Relaxed structures: Pm-3m AuZn(110) on Pnnm InS(100)

6 cells of AuZn(110) on 2 of InS(100), with [1-12] along [001]; the film is strained by +2.8% and −1.6% in the plane and −0.6% along its normal. The learned potential PET-MAD placed the film on the substrate, for up to three pairs of terminations. DFT then relaxed up to 6 Å on each side of the interface, with the rest of the substrate held and the rest of the film rigid, and the same atoms of each slab alone.

The interface (36 Au, 40 In, 40 S and 36 Zn atoms), relaxed in r2SCAN+rVV10:
152
Lattice="7.9088 0 0 0 10.6999 0 0 0 50.4" pbc="T T F"
S 0.004 6.6 6.734
S 3.959 6.6 6.734
In 1.982 6.918 8.067
In 5.936 6.918 8.067
S 1.981 9.19 9.219
S 5.935 9.19 9.219
In 1.972 4.712 9.933
In 5.926 4.712 9.933
In 0.004 9.355 10.776
In 3.958 9.355 10.776
S 3.949 3.404 10.937
S 7.903 3.404 10.937
S 0.005 6.921 11.594
S 3.959 6.921 11.594
In 3.954 1.146 12.073
In 7.908 1.146 12.073
In 1.982 6.64 13.206
In 5.937 6.64 13.206
S 1.977 1.636 13.635
S 5.932 1.636 13.635
S 1.977 9.064 13.804
S 5.932 9.064 13.804
In 1.977 4.075 14.28
In 5.932 4.075 14.28
In 0 9.425 15.404
In 3.954 9.425 15.404
S 0 3.714 15.879
S 3.954 3.714 15.879
S 0 6.986 16.048
S 3.954 6.986 16.048
In 0 1.275 16.524
In 3.954 1.275 16.524
In 1.977 6.625 17.647
In 5.932 6.625 17.647
S 1.977 1.636 18.123
S 5.932 1.636 18.123
S 1.977 9.064 18.292
S 5.932 9.064 18.292
In 1.977 4.075 18.768
In 5.932 4.075 18.768
In 0 9.425 19.891
In 3.954 9.425 19.891
S 0 3.714 20.367
S 3.954 3.714 20.367
S 0 6.986 20.536
S 3.954 6.986 20.536
In 0 1.275 21.011
In 3.954 1.275 21.011
In 1.977 6.625 22.135
In 5.932 6.625 22.135
S 1.977 1.636 22.611
S 5.932 1.636 22.611
S 1.977 9.064 22.78
S 5.932 9.064 22.78
In 1.977 4.075 23.255
In 5.932 4.075 23.255
In 0 9.425 24.379
In 3.954 9.425 24.379
S 0.002 3.704 24.838
S 3.952 3.712 24.838
S 0.031 7.026 25.066
S 3.951 7.037 25.108
In 3.945 1.275 25.517
In 7.907 1.268 25.532
In 5.962 6.654 26.642
In 1.976 6.614 26.682
S 1.978 1.633 27.118
S 5.92 1.667 27.096
In 5.953 4.143 27.748
In 1.913 4.097 27.806
S 6.05 8.837 27.798
S 1.984 8.728 27.984
S 3.962 3.928 29.313
S 7.852 3.826 29.362
In 4.071 9.124 29.442
In 3.974 1.265 29.58
In 7.835 1.253 29.635
In 7.898 9.085 29.658
S 2.028 1.65 31.213
Zn 3.922 5.631 31.338
S 5.859 1.423 31.522
Au 5.259 7.852 31.529
Zn 2.757 8.07 32.148
Zn 6.761 5.902 32.215
Au 0.079 8.402 32.266
Au 1.572 5.881 32.497
Zn 2.512 3.484 32.553
Zn 4.826 10.217 32.628
Au 5.094 3.829 32.697
Au 2.161 10.491 32.818
Zn 7.497 0.393 32.925
Au 7.817 3.657 32.965
Zn 6.057 8.061 34.169
Zn 3.283 6.283 34.638
Au 3.547 8.876 34.727
Zn 3.474 0.968 34.806
Au 0.857 1.77 34.874
Zn 6.175 2.648 34.856
Au 0.557 7.163 34.933
Zn 0.775 9.748 34.9
Au 3.537 3.577 35.009
Zn 0.992 4.533 35.044
Au 5.938 5.507 34.965
Au 5.984 10.664 35.012
Au 4.706 7.292 36.934
Zn 2.047 8.203 36.988
Au 2.104 0.14 37.063
Zn 7.411 0.941 37.091
Au 4.766 1.864 37.102
Zn 2.06 2.825 37.093
Au 7.345 3.62 37.08
Au 2.202 5.571 37.079
Zn 7.341 6.285 37.117
Au 7.271 8.955 37.053
Zn 4.635 9.888 37.126
Zn 4.744 4.586 37.158
Au 6.047 0.092 39.289
Zn 3.41 0.984 39.289
Au 0.774 1.875 39.289
Zn 6.047 2.767 39.289
Au 3.41 3.659 39.289
Zn 0.774 4.551 39.289
Au 6.047 5.442 39.289
Zn 3.41 6.334 39.289
Au 0.774 7.225 39.289
Zn 6.047 8.117 39.289
Au 3.41 9.009 39.289
Zn 0.774 9.9 39.289
Au 2.097 0.092 41.453
Zn 7.364 0.986 41.486
Au 4.733 1.875 41.453
Zn 2.091 2.769 41.486
Au 7.369 3.659 41.453
Zn 4.728 4.552 41.486
Au 2.097 5.442 41.453
Zn 7.364 6.336 41.486
Au 4.733 7.225 41.453
Zn 2.091 8.119 41.486
Au 7.369 9.008 41.453
Zn 4.728 9.902 41.486
Au 6.048 0.085 43.644
Au 0.776 1.868 43.644
Au 3.412 3.652 43.644
Au 6.048 5.435 43.644
Au 0.776 7.218 43.644
Au 3.412 9.002 43.644
Zn 3.415 0.98 43.738
Zn 6.051 2.763 43.738
Zn 0.778 4.546 43.738
Zn 3.415 6.329 43.738
Zn 6.051 8.113 43.738
Zn 0.778 9.896 43.738

The strained slab of Pm-3m AuZn(110) alone (36 Au and 36 Zn atoms), relaxed in r2SCAN+rVV10:
72
Lattice="7.9088 0 0 0 10.6999 0 0 0 25.6" pbc="T T F"
Zn 7.308 1.122 7.216
Zn 2.06 2.838 7.189
Zn 4.722 4.563 7.218
Zn 7.317 6.473 7.217
Zn 2.064 8.187 7.189
Zn 4.733 9.914 7.217
Au 2.065 0.163 7.322
Au 4.613 1.881 7.298
Au 7.419 3.801 7.3
Au 2.061 5.514 7.321
Au 4.618 7.232 7.3
Au 7.425 9.154 7.297
Zn 6.008 2.852 9.367
Zn 6.015 8.203 9.366
Au 6.015 0.178 9.54
Zn 3.363 1.044 9.493
Au 0.737 1.973 9.55
Au 3.372 3.722 9.549
Zn 0.754 4.653 9.496
Au 6.015 5.528 9.535
Zn 3.361 6.393 9.491
Au 3.377 9.072 9.546
Zn 0.756 10.002 9.495
Au 0.739 7.324 9.554
Au 2.053 0.185 11.721
Zn 7.329 1.06 11.719
Au 4.712 1.986 11.674
Zn 2.048 2.86 11.726
Au 7.295 3.73 11.672
Zn 4.683 4.657 11.714
Au 2.052 5.535 11.723
Zn 7.326 6.409 11.718
Au 4.714 7.335 11.67
Zn 2.053 8.211 11.726
Au 7.298 9.081 11.675
Zn 4.683 10.006 11.716
Au 6.003 0.187 13.902
Zn 3.367 1.079 13.902
Au 0.731 1.971 13.902
Zn 6.003 2.862 13.902
Au 3.367 3.754 13.902
Zn 0.731 4.646 13.902
Au 6.003 5.537 13.902
Zn 3.367 6.429 13.902
Au 0.731 7.321 13.902
Zn 6.003 8.212 13.902
Au 3.367 9.104 13.902
Zn 0.731 9.996 13.902
Au 2.053 0.187 16.065
Zn 7.321 1.081 16.098
Au 4.689 1.971 16.065
Zn 2.048 2.864 16.098
Au 7.326 3.754 16.065
Zn 4.684 4.647 16.098
Au 2.053 5.537 16.065
Zn 7.321 6.431 16.098
Au 4.689 7.321 16.065
Zn 2.048 8.214 16.098
Au 7.326 9.104 16.065
Zn 4.684 9.997 16.098
Au 6.005 0.18 18.256
Au 0.733 1.964 18.256
Au 3.369 3.747 18.256
Au 6.005 5.53 18.256
Au 0.733 7.314 18.256
Au 3.369 9.097 18.256
Zn 3.371 1.075 18.35
Zn 6.008 2.858 18.35
Zn 0.735 4.641 18.35
Zn 3.371 6.425 18.35
Zn 6.008 8.208 18.35
Zn 0.735 9.991 18.35
